Relaxed structures from a DFT study of the fcc Cu(111) / L12 Al3Li(111) junction

They can include metastable forms and reference structures, such as a clean host or a free molecule. Learned potentials proposed many of the starting structures, and made any amorphous part.

The stack (60 Al, 96 Cu and 20 Li atoms), relaxed in r2SCAN under constraints:
176
Lattice="11.1686 0 0 -5.5843 9.6723 0 0 0 33" pbc="T T F"
Cu 9.699 0.17 6.5
Cu 5.29 0.679 6.5
Cu 0.882 1.188 6.5
Cu 7.642 1.697 6.5
Cu 3.233 2.206 6.5
Cu -1.176 2.715 6.5
Cu 5.584 3.224 6.5
Cu 1.176 3.733 6.5
Cu 7.936 4.242 6.5
Cu 3.527 4.751 6.5
Cu -0.882 5.26 6.5
Cu 5.878 5.769 6.5
Cu 1.47 6.279 6.5
Cu -2.939 6.788 6.5
Cu 3.821 7.297 6.5
Cu -0.588 7.806 6.5
Cu 6.172 8.315 6.5
Cu 1.763 8.824 6.5
Cu -2.645 9.333 6.5
Cu 8.23 0.339 8.545
Cu 3.821 0.848 8.545
Cu -0.588 1.358 8.545
Cu 6.172 1.867 8.545
Cu 1.763 2.376 8.545
Cu 8.523 2.885 8.545
Cu 4.115 3.394 8.545
Cu -0.294 3.903 8.545
Cu 6.466 4.412 8.545
Cu 2.057 4.921 8.545
Cu -2.351 5.43 8.545
Cu 4.409 5.939 8.545
Cu 0 6.448 8.545
Cu 6.76 6.957 8.545
Cu 2.351 7.466 8.545
Cu -2.057 7.975 8.545
Cu 4.703 8.485 8.545
Cu 0.294 8.994 8.545
Cu -4.115 9.503 8.545
Cu 0.008 0.009 10.562
Cu 6.751 0.512 10.575
Cu 2.337 1.041 10.573
Cu 9.111 1.549 10.58
Cu 4.708 2.03 10.589
Cu 0.275 2.553 10.594
Cu 7.045 3.068 10.561
Cu 2.645 3.569 10.571
Cu -1.758 4.083 10.582
Cu 4.987 4.568 10.571
Cu 0.615 5.098 10.563
Cu 7.354 5.623 10.602
Cu 2.95 6.129 10.588
Cu -1.487 6.626 10.601
Cu 5.294 7.127 10.583
Cu 0.875 7.634 10.562
Cu -3.516 8.139 10.608
Cu 3.244 8.655 10.577
Cu -1.184 9.173 10.584
Cu 9.716 0.203 12.582
Cu 0.852 1.202 12.645
Cu 7.61 1.732 12.582
Cu 3.263 2.243 12.611
Cu 5.591 3.221 12.646
Cu 1.18 3.706 12.612
Cu 7.921 4.238 12.585
Cu 3.488 4.775 12.615
Cu -0.777 5.277 12.572
Cu 5.827 5.702 12.595
Cu 1.48 6.317 12.633
Cu -0.578 7.821 12.6
Cu 6.158 8.351 12.591
Cu 1.762 8.81 12.572
Cu -2.69 9.427 12.604
Cu 5.284 0.66 12.671
Cu -1.209 2.759 12.698
Cu 3.857 7.319 12.675
Cu -2.944 6.796 12.815
Cu 8.205 0.359 14.492
Cu -2.003 4.936 14.528
Cu 1.893 2.249 14.64
Cu 1.882 4.915 14.632
Cu 6.186 6.957 14.559
Cu -1.836 8.458 14.584
Cu -0.604 1.338 14.735
Cu 6.176 1.88 14.726
Cu 4.172 3.561 14.656
Cu 6.614 4.462 14.74
Cu -0.093 6.542 14.749
Cu 2.343 7.496 14.705
Cu 0.455 9.015 14.743
Cu -4.165 9.392 14.749
Cu 3.938 1.08 14.777
Cu 8.453 2.722 14.796
Cu -0.112 3.657 14.809
Cu 4.14 5.917 14.782
Cu 4.562 8.637 14.764
Cu -2.951 6.72 15.46
Al -0.136 0.268 16.886
Li 2.649 0.292 16.897
Li 8.246 0.279 16.892
Al 5.43 0.371 16.864
Al 4.013 2.631 16.871
Al -1.446 2.67 16.885
Al 6.872 2.715 16.9
Al 1.222 2.782 16.884
Al 8.246 4.952 16.949
Li -0.109 5.143 16.897
Al 2.773 5.109 16.857
Li 5.469 5.126 16.891
Al 3.991 7.497 16.856
Al 1.235 7.561 16.867
Al -1.401 7.595 16.957
Al 6.73 7.646 16.971
Li -0.126 1.888 19.21
Al 2.643 1.909 19.203
Li 5.461 1.894 19.204
Al 8.261 1.899 19.201
Al -1.507 4.301 19.204
Al 1.295 4.326 19.198
Al 4.061 4.288 19.2
Al 6.851 4.297 19.213
Li -2.919 6.727 19.213
Al -0.116 6.737 19.218
Li 2.661 6.732 19.189
Al 5.438 6.724 19.203
Al 4.062 9.13 19.192
Al -4.329 9.166 19.226
Al -1.523 9.162 19.198
Al 1.251 9.156 19.192
Al 1.276 1.086 21.529
Al 4.066 1.086 21.524
Al 6.864 1.079 21.523
Al 9.651 1.077 21.522
Al -0.114 3.503 21.525
Li 2.673 3.502 21.511
Al 5.462 3.498 21.525
Li 8.26 3.501 21.508
Al -1.511 5.92 21.527
Al 1.281 5.918 21.525
Al 4.067 5.911 21.523
Al 6.862 5.916 21.526
Al -2.917 8.34 21.529
Li -0.123 8.34 21.507
Al 2.668 8.339 21.521
Li 5.461 8.332 21.509
Al -0.108 0.271 23.841
Li 2.684 0.271 23.841
Al 5.477 0.271 23.841
Li 8.269 0.271 23.841
Al -1.504 2.689 23.841
Al 1.288 2.689 23.841
Al 4.08 2.689 23.841
Al 6.873 2.689 23.841
Al -2.9 5.107 23.841
Li -0.108 5.107 23.841
Al 2.684 5.107 23.841
Li 5.477 5.107 23.841
Al -4.296 7.525 23.841
Al -1.504 7.525 23.841
Al 1.288 7.525 23.841
Al 4.08 7.525 23.841
Li -0.108 1.883 26.169
Al 2.684 1.883 26.169
Li 5.477 1.883 26.169
Al 8.269 1.883 26.169
Al -1.504 4.301 26.169
Al 1.288 4.301 26.169
Al 4.08 4.301 26.169
Al 6.873 4.301 26.169
Li -2.9 6.719 26.169
Al -0.108 6.719 26.169
Li 2.684 6.719 26.169
Al 5.477 6.719 26.169
Al -4.296 9.137 26.169
Al -1.504 9.137 26.169
Al 1.288 9.137 26.169
Al 4.08 9.137 26.169

The stack (57 Al, 95 Cu and 19 Li atoms), relaxed in r2SCAN under constraints:
171
Lattice="11.1686 0 0 -5.5843 9.6723 0 0 0 33" pbc="T T F"
Cu 9.699 0.17 6.5
Cu 5.29 0.679 6.5
Cu 0.882 1.188 6.5
Cu 7.642 1.697 6.5
Cu 3.233 2.206 6.5
Cu -1.176 2.715 6.5
Cu 5.584 3.224 6.5
Cu 1.176 3.733 6.5
Cu 7.936 4.242 6.5
Cu 3.527 4.751 6.5
Cu -0.882 5.26 6.5
Cu 5.878 5.769 6.5
Cu 1.47 6.279 6.5
Cu -2.939 6.788 6.5
Cu 3.821 7.297 6.5
Cu -0.588 7.806 6.5
Cu 6.172 8.315 6.5
Cu 1.763 8.824 6.5
Cu -2.645 9.333 6.5
Cu 8.23 0.339 8.545
Cu 3.821 0.848 8.545
Cu -0.588 1.358 8.545
Cu 6.172 1.867 8.545
Cu 1.763 2.376 8.545
Cu 8.523 2.885 8.545
Cu 4.115 3.394 8.545
Cu -0.294 3.903 8.545
Cu 6.466 4.412 8.545
Cu 2.057 4.921 8.545
Cu -2.351 5.43 8.545
Cu 4.409 5.939 8.545
Cu 0 6.448 8.545
Cu 6.76 6.957 8.545
Cu 2.351 7.466 8.545
Cu -2.057 7.975 8.545
Cu 4.703 8.485 8.545
Cu 0.294 8.994 8.545
Cu -4.115 9.503 8.545
Cu 11.166 -0.001 10.556
Cu 6.771 0.518 10.597
Cu 2.348 1.033 10.559
Cu 9.108 1.534 10.592
Cu 4.706 2.04 10.592
Cu 0.275 2.568 10.573
Cu 7.05 3.056 10.609
Cu 2.64 3.572 10.583
Cu -1.782 4.073 10.587
Cu 4.996 4.574 10.602
Cu 0.589 5.101 10.58
Cu 7.345 5.595 10.594
Cu 2.941 6.106 10.581
Cu -1.469 6.623 10.563
Cu 5.289 7.107 10.569
Cu 0.894 7.637 10.578
Cu -3.519 8.148 10.559
Cu 3.237 8.651 10.578
Cu -1.156 9.18 10.559
Cu 9.706 0.161 12.603
Cu 0.852 1.226 12.559
Cu 3.215 2.224 12.615
Cu 1.156 3.761 12.635
Cu 3.519 4.759 12.642
Cu -0.904 5.252 12.588
Cu 1.491 6.286 12.63
Cu -2.924 6.804 12.608
Cu 3.826 7.285 12.624
Cu -0.583 7.828 12.58
Cu 6.164 8.289 12.558
Cu 1.767 8.83 12.628
Cu -2.608 9.358 12.557
Cu 5.308 0.7 12.657
Cu 7.65 1.713 12.676
Cu -1.207 2.728 12.666
Cu 5.576 3.22 12.68
Cu 7.911 4.247 12.686
Cu 5.881 5.753 12.665
Cu -4.104 9.515 14.445
Cu -0.01 6.427 14.543
Cu 1.692 2.383 14.642
Cu -2.018 8.049 14.638
Cu 4.747 8.434 14.644
Cu 8.257 0.317 14.66
Cu 3.807 0.914 14.663
Cu -0.613 1.305 14.66
Cu 4.063 3.407 14.681
Cu -0.304 3.922 14.714
Cu 2.045 4.958 14.731
Cu -2.339 5.472 14.672
Cu 4.397 5.951 14.719
Cu 6.829 6.973 14.652
Cu 2.345 7.482 14.693
Cu 0.303 8.974 14.693
Cu 6.208 1.842 14.774
Cu 8.516 2.918 14.824
Cu 6.418 4.401 14.804
Al 3.033 2.235 16.676
Al 0.234 2.397 16.678
Al -2.824 6.976 16.679
Al 5.488 7.156 16.686
Al -1.27 9.317 16.691
Al 4.212 9.657 16.679
Li 7.018 0.165 16.816
Al -1.602 4.463 16.779
Al 4.567 4.564 16.777
Li 0.637 6.994 16.769
Li -4.106 9.52 16.781
Al 7.047 3.052 16.89
Al 2.903 3.872 18.944
Al 2.869 8.716 18.945
Li 4.308 1.401 18.972
Al 1.508 1.495 18.966
Li 9.869 1.492 18.969
Al 0.092 3.91 18.97
Al -1.311 6.285 18.951
Al 4.25 6.279 18.985
Li 7.024 6.285 18.987
Al -2.706 8.67 18.981
Al 0.097 8.689 19.006
Al 5.631 8.723 18.972
Al 7.067 1.466 19.132
Al 5.694 3.853 19.13
Al 8.438 3.871 19.14
Li 1.514 6.275 19.174
Al 2.887 0.646 21.302
Al 5.673 0.642 21.331
Al 8.477 0.635 21.319
Al 0.09 0.661 21.301
Al -1.286 3.073 21.312
Li 1.494 3.08 21.305
Al 4.268 3.068 21.307
Al -2.687 5.508 21.315
Al 0.084 5.481 21.343
Al 5.667 5.5 21.319
Al -4.103 7.911 21.301
Li -1.299 7.903 21.308
Li 4.269 7.907 21.302
Li 7.076 3.07 21.402
Al 2.899 5.474 21.354
Al 1.493 7.917 21.357
Al 0.102 2.264 23.644
Al 2.894 2.264 23.644
Al 5.686 2.264 23.644
Al 8.478 2.264 23.644
Li -1.295 4.683 23.644
Al 1.498 4.683 23.644
Li 4.29 4.683 23.644
Al 7.082 4.683 23.644
Al -2.691 7.101 23.644
Al 0.102 7.101 23.644
Al 2.894 7.101 23.644
Al 5.686 7.101 23.644
Li -4.087 9.519 23.644
Al -1.295 9.519 23.644
Li 1.498 9.519 23.644
Al 4.29 9.519 23.644
Al 1.498 1.458 25.972
Li 4.29 1.458 25.972
Al 7.082 1.458 25.972
Li 9.874 1.458 25.972
Al 0.101 3.877 25.972
Al 2.894 3.877 25.972
Al 5.686 3.877 25.972
Al 8.478 3.877 25.972
Al -1.295 6.295 25.972
Li 1.498 6.295 25.972
Al 4.29 6.295 25.972
Li 7.082 6.295 25.972
Al -2.691 8.713 25.972
Al 0.102 8.713 25.972
Al 2.894 8.713 25.972
Al 5.686 8.713 25.972

One of the parted halves (95 Cu atoms), relaxed in r2SCAN with the first 38 atoms held:
95
Lattice="11.1686 0 0 -5.5843 9.6723 0 0 0 33" pbc="T T F"
Cu 9.699 0.17 6.5
Cu 5.29 0.679 6.5
Cu 0.882 1.188 6.5
Cu 7.642 1.697 6.5
Cu 3.233 2.206 6.5
Cu -1.176 2.715 6.5
Cu 5.584 3.224 6.5
Cu 1.176 3.733 6.5
Cu 7.936 4.242 6.5
Cu 3.527 4.751 6.5
Cu -0.882 5.26 6.5
Cu 5.878 5.769 6.5
Cu 1.47 6.279 6.5
Cu -2.939 6.788 6.5
Cu 3.821 7.297 6.5
Cu -0.588 7.806 6.5
Cu 6.172 8.315 6.5
Cu 1.763 8.824 6.5
Cu -2.645 9.333 6.5
Cu 8.23 0.339 8.545
Cu 3.821 0.848 8.545
Cu -0.588 1.358 8.545
Cu 6.172 1.867 8.545
Cu 1.763 2.376 8.545
Cu 8.523 2.885 8.545
Cu 4.115 3.394 8.545
Cu -0.294 3.903 8.545
Cu 6.466 4.412 8.545
Cu 2.057 4.921 8.545
Cu -2.351 5.43 8.545
Cu 4.409 5.939 8.545
Cu 0 6.448 8.545
Cu 6.76 6.957 8.545
Cu 2.351 7.466 8.545
Cu -2.057 7.975 8.545
Cu 4.703 8.485 8.545
Cu 0.294 8.994 8.545
Cu -4.115 9.503 8.545
Cu 11.164 0.004 10.579
Cu 6.755 0.513 10.579
Cu 2.347 1.022 10.579
Cu 9.107 1.531 10.579
Cu 4.698 2.04 10.579
Cu 0.289 2.549 10.579
Cu 7.049 3.058 10.579
Cu 2.641 3.568 10.579
Cu -1.768 4.077 10.579
Cu 4.992 4.586 10.579
Cu 0.583 5.095 10.579
Cu 7.343 5.604 10.579
Cu 2.935 6.113 10.579
Cu -1.474 6.622 10.579
Cu 5.286 7.131 10.579
Cu 0.877 7.64 10.579
Cu -3.531 8.149 10.579
Cu 3.229 8.658 10.579
Cu -1.18 9.167 10.579
Cu 9.69 0.178 12.614
Cu 5.281 0.687 12.614
Cu 0.873 1.196 12.614
Cu 7.632 1.705 12.614
Cu 3.224 2.214 12.614
Cu -1.185 2.724 12.614
Cu 5.575 3.233 12.614
Cu 1.166 3.742 12.614
Cu 7.926 4.251 12.614
Cu 3.518 4.76 12.614
Cu -0.891 5.269 12.614
Cu 5.869 5.778 12.614
Cu 1.46 6.287 12.614
Cu -2.948 6.796 12.614
Cu 3.812 7.305 12.614
Cu -0.597 7.814 12.614
Cu 6.163 8.323 12.614
Cu 1.754 8.832 12.614
Cu -2.654 9.341 12.614
Cu 8.221 0.347 14.629
Cu 3.813 0.856 14.629
Cu -0.596 1.365 14.629
Cu 6.164 1.874 14.629
Cu 1.755 2.383 14.629
Cu 8.515 2.892 14.629
Cu 4.107 3.401 14.629
Cu -0.302 3.91 14.629
Cu 6.458 4.419 14.629
Cu 2.049 4.929 14.629
Cu -2.359 5.438 14.629
Cu 4.4 5.947 14.629
Cu -0.008 6.456 14.629
Cu 6.752 6.965 14.629
Cu 2.343 7.474 14.629
Cu -2.066 7.983 14.629
Cu 4.694 8.492 14.629
Cu 0.286 9.001 14.629
Cu -4.123 9.51 14.629

One of the parted halves (60 Al and 20 Li atoms), relaxed in r2SCAN with the first 32 atoms held:
80
Lattice="11.1686 0 0 -5.5843 9.6723 0 0 0 33" pbc="T T F"
Al 1.72 1.745 23.713
Al 4.513 1.745 23.713
Al 7.305 1.745 23.713
Al 10.097 1.745 23.713
Al 0.324 4.163 23.713
Li 3.116 4.163 23.713
Al 5.909 4.163 23.713
Li 8.701 4.163 23.713
Al -1.072 6.581 23.713
Al 1.72 6.581 23.713
Al 4.513 6.581 23.713
Al 7.305 6.581 23.713
Al -2.468 8.999 23.713
Li 0.324 8.999 23.713
Al 3.116 8.999 23.713
Li 5.909 8.999 23.713
Al 0.324 0.939 26.041
Li 3.116 0.939 26.041
Al 5.909 0.939 26.041
Li 8.701 0.939 26.041
Al -1.072 3.357 26.041
Al 1.72 3.357 26.041
Al 4.513 3.357 26.041
Al 7.305 3.357 26.041
Al -2.468 5.775 26.041
Li 0.324 5.775 26.041
Al 3.116 5.775 26.041
Li 5.909 5.775 26.041
Al -3.864 8.193 26.041
Al -1.072 8.193 26.041
Al 1.72 8.193 26.041
Al 4.513 8.193 26.041
Li 3.111 4.17 16.555
Li 8.694 4.172 16.556
Li 0.319 9.007 16.553
Li 5.902 9.008 16.554
Al 1.722 1.749 16.792
Al 4.499 1.749 16.78
Al 7.307 1.749 16.794
Al 10.081 1.751 16.78
Al 0.316 4.179 16.786
Al 5.9 4.179 16.784
Al -1.068 6.586 16.792
Al 1.707 6.587 16.78
Al 4.516 6.585 16.798
Al 7.291 6.587 16.778
Al -2.476 9.016 16.784
Al 3.11 9.015 16.786
Al 0.312 0.947 19.068
Li 3.109 0.945 19.141
Al 5.897 0.947 19.069
Li 8.694 0.945 19.142
Al -1.083 3.363 19.066
Al 1.709 3.367 19.073
Al 4.503 3.363 19.065
Al 7.294 3.369 19.073
Al -2.479 5.784 19.068
Li 0.318 5.782 19.141
Al 3.104 5.782 19.069
Li 5.903 5.781 19.142
Al -3.874 8.199 19.064
Al -1.081 8.205 19.071
Al 1.711 8.198 19.066
Al 4.502 8.204 19.075
Al 1.713 0.135 21.399
Al 4.511 0.136 21.401
Al 7.298 0.135 21.399
Al 10.095 0.136 21.401
Li 0.319 2.555 21.393
Al 3.112 2.558 21.4
Li 5.904 2.555 21.393
Al 8.696 2.558 21.4
Al -1.079 4.971 21.399
Al 1.718 4.971 21.402
Al 4.506 4.971 21.399
Al 7.304 4.972 21.401
Li -2.472 7.391 21.393
Al 0.32 7.394 21.4
Li 3.112 7.391 21.393
Al 5.905 7.394 21.4
